Relaxed structures from a DFT study of the gas-phase reaction Ru(tmm)(CO)2 + Si(OH)(NH2)3 → RuH(OSi(NH2)3)(tmm)(CO)2; second reactant: a molecular model of a silanol on nitride, surface modeled: silicon nitride, tmm: trimethylenemethane

They can include metastable forms and fragments. Learned potentials proposed many of the starting structures.

The reactants' complex (6 C, 13 H, 3 N, 3 O, 1 Ru and 1 Si atoms, singlet), relaxed in ωB97X-D3(BJ):
27
pbc="F F F"
Ru 0.568 0.244 0.901
C 1.117 1.854 2.229
H 1.653 2.689 1.766
H 1.505 1.545 3.205
C -0.302 1.741 1.993
C -0.887 0.551 2.537
H -0.567 0.218 3.529
H -1.928 0.322 2.282
C -0.692 2.049 0.642
H -0.228 2.918 0.163
H -1.737 1.872 0.36
C 1.902 0.667 -0.374
O 2.759 1.015 -1.055
C 1.57 -1.116 1.763
O 2.185 -1.892 2.342
N -0.787 -1.13 -0.213
H -0.662 -2.076 0.128
H -1.718 -0.839 0.065
Si -0.549 -1.012 -1.968
N -1.707 -1.774 -2.947
H -1.693 -2.753 -3.171
H -2.455 -1.265 -3.386
N 0.924 -1.833 -2.201
H 1.705 -1.69 -1.581
H 1.23 -2.045 -3.138
O -0.743 0.581 -2.297
H -0.462 1.16 -1.574
